Relaxed structures: Fm-3m Ag(111) on Pm-3n Nb3Sn(111)

7 cells of Ag(111) on 1 of Nb3Sn(111), with [2-31] along [10-1]; the film is strained by −2.0% and −2.0% in the plane and +1.8% along its normal. The learned potential PET-MAD placed the film on the substrate, for up to three pairs of terminations. DFT then relaxed up to 6 Å on each side of the interface, with the rest of the substrate held and the rest of the film rigid, and the same atoms of each slab alone.

The interface (Ag35Nb24Sn8), relaxed in r2SCAN+rVV10:
67
Lattice="7.4828 0 0 -3.7414 6.4803 0 0 0 38.4" pbc="T T F"
Sn -0.005 4.327 7.678
Nb 1.738 0.081 8.581
Nb 6.551 1.468 8.584
Nb 2.94 4.937 8.581
Sn 3.743 2.16 9.16
Nb 0.867 2.643 9.926
Nb -1.893 4.412 9.93
Nb 1.026 5.912 9.924
Sn 0.002 0.001 10.869
Nb 2.824 0.535 11.444
Nb 5.608 2.176 11.445
Nb 2.795 3.769 11.447
Sn 0.001 4.32 12.246
Nb 5.612 0 13.022
Nb 0.935 1.62 13.022
Nb -2.806 4.86 13.022
Sn 3.741 2.16 13.786
Nb -0.962 2.659 14.517
Nb 1.919 4.315 14.509
Nb -0.956 5.986 14.513
Sn 3.739 6.479 15.3
Nb 4.713 0.536 16.08
Nb 1.849 2.128 16.074
Nb 4.662 3.818 16.074
Sn 0.003 4.322 16.628
Nb -0.85 1.674 17.634
Nb 2.727 4.914 17.647
Nb -1.869 6.39 17.627
Sn 3.745 2.163 18.325
Nb 1.03 2.968 18.917
Nb -1.688 4.121 18.914
Nb 0.66 5.889 18.919
Ag 0.001 0.007 20.007
Ag 4.896 0.978 21.227
Ag 2.139 1.758 21.228
Ag 4.193 3.752 21.224
Ag -0.522 2.747 21.253
Ag 1.629 4.661 21.259
Ag -1.106 5.565 21.258
Ag 3.228 0.609 23.619
Ag 0.537 1.516 23.582
Ag 5.342 2.486 23.62
Ag 2.658 3.378 23.621
Ag 0.001 4.317 23.632
Ag -2.691 5.253 23.584
Ag 2.157 6.182 23.588
Ag 1.594 0.3 25.993
Ag 6.404 1.226 25.993
Ag 3.732 2.152 25.993
Ag 1.059 3.078 25.993
Ag -1.613 4.003 25.993
Ag 3.197 4.929 25.993
Ag 0.524 5.855 25.993
Ag 4.797 0.921 28.383
Ag 2.125 1.847 28.383
Ag -0.548 2.773 28.383
Ag 4.263 3.698 28.383
Ag 1.59 4.624 28.383
Ag -1.082 5.55 28.383
Ag 3.728 6.476 28.383
Ag 3.196 0.611 30.787
Ag 0.523 1.537 30.787
Ag 5.334 2.463 30.787
Ag 2.661 3.389 30.787
Ag -0.011 4.314 30.787
Ag -2.684 5.24 30.787
Ag 2.127 6.166 30.787

The strained slab of Fm-3m Ag(111) alone (Ag35), relaxed in r2SCAN+rVV10:
35
Lattice="7.4828 0 0 -3.7414 6.4803 0 0 0 23.04" pbc="T T F"
Ag 0.003 0.005 6.725
Ag 4.814 0.931 6.727
Ag 2.142 1.856 6.726
Ag -0.531 2.782 6.727
Ag 4.28 3.708 6.728
Ag 1.607 4.633 6.727
Ag -1.065 5.559 6.727
Ag 3.214 0.621 9.136
Ag 0.542 1.546 9.136
Ag 5.353 2.473 9.138
Ag 2.68 3.398 9.137
Ag 0.008 4.323 9.136
Ag -2.665 5.25 9.137
Ag 2.147 6.175 9.135
Ag 1.609 0.313 11.521
Ag 6.419 1.239 11.521
Ag 3.747 2.165 11.521
Ag 1.074 3.09 11.521
Ag -1.598 4.016 11.521
Ag 3.212 4.942 11.521
Ag 0.54 5.868 11.521
Ag 0.002 0.008 13.911
Ag 4.812 0.934 13.911
Ag 2.14 1.86 13.911
Ag -0.533 2.786 13.911
Ag 4.278 3.711 13.911
Ag 1.605 4.637 13.911
Ag -1.067 5.563 13.911
Ag 3.211 0.624 16.315
Ag 0.539 1.55 16.315
Ag 5.349 2.476 16.315
Ag 2.677 3.401 16.315
Ag 0.004 4.327 16.315
Ag -2.668 5.253 16.315
Ag 2.142 6.179 16.315

The interface (Ag35Nb24Sn8), relaxed in r2SCAN+rVV10:
67
Lattice="7.4828 0 0 -3.7414 6.4803 0 0 0 35.84" pbc="T T F"
Nb 1.672 0.11 6.667
Nb 6.557 1.392 6.669
Nb 3.004 4.981 6.665
Sn 3.745 2.16 7.033
Nb 0.853 2.636 7.938
Nb -1.888 4.424 7.94
Nb 1.04 5.904 7.936
Sn 0.003 0 8.98
Nb 2.852 0.542 9.418
Nb 5.59 2.196 9.416
Nb 2.786 3.743 9.419
Sn 0.001 4.32 10.26
Nb 5.574 0.001 11.062
Nb 0.953 1.655 11.065
Nb -2.787 4.829 11.065
Sn 3.741 2.16 11.782
Nb -0.971 2.671 12.537
Nb 1.914 4.303 12.537
Nb -0.946 5.987 12.537
Sn 7.482 0 13.302
Nb 4.69 0.538 14.103
Nb 1.86 2.152 14.102
Nb 4.665 3.798 14.106
Sn -0.003 4.327 14.693
Nb -0.912 1.724 15.555
Nb 2.712 4.847 15.578
Nb -1.808 6.407 15.575
Sn 3.741 2.159 16.414
Nb 0.893 2.87 17.031
Nb -1.72 4.264 17.045
Nb 0.812 5.84 17.038
Sn -0.001 0.043 17.658
Ag 2.849 3.738 18.911
Ag 3.17 0.837 19.152
Ag 5.43 2.565 19.383
Ag 0.061 4.455 19.5
Ag 0.648 1.781 19.76
Ag -2.529 5.362 19.794
Ag 2.053 6.331 19.779
Ag 3.707 2.325 21.686
Ag 6.392 1.396 22.037
Ag 1.099 3.288 22.01
Ag -1.596 4.109 22.025
Ag 3.207 5.081 22.023
Ag 0.466 6.042 21.99
Ag 1.602 0.483 22.057
Ag -0.016 0.151 24.386
Ag 4.795 1.077 24.386
Ag 2.122 2.003 24.386
Ag -0.55 2.929 24.386
Ag 4.26 3.854 24.386
Ag 1.588 4.78 24.386
Ag -1.085 5.706 24.386
Ag 3.188 0.772 26.776
Ag 0.515 1.698 26.776
Ag 5.326 2.624 26.776
Ag 2.653 3.55 26.776
Ag -0.019 4.475 26.776
Ag -2.692 5.401 26.776
Ag 2.119 6.327 26.776
Ag 1.587 0.463 29.179
Ag 6.397 1.388 29.179
Ag 3.725 2.314 29.179
Ag 1.052 3.24 29.179
Ag -1.62 4.165 29.179
Ag 3.19 5.091 29.179
Ag 0.518 6.017 29.179
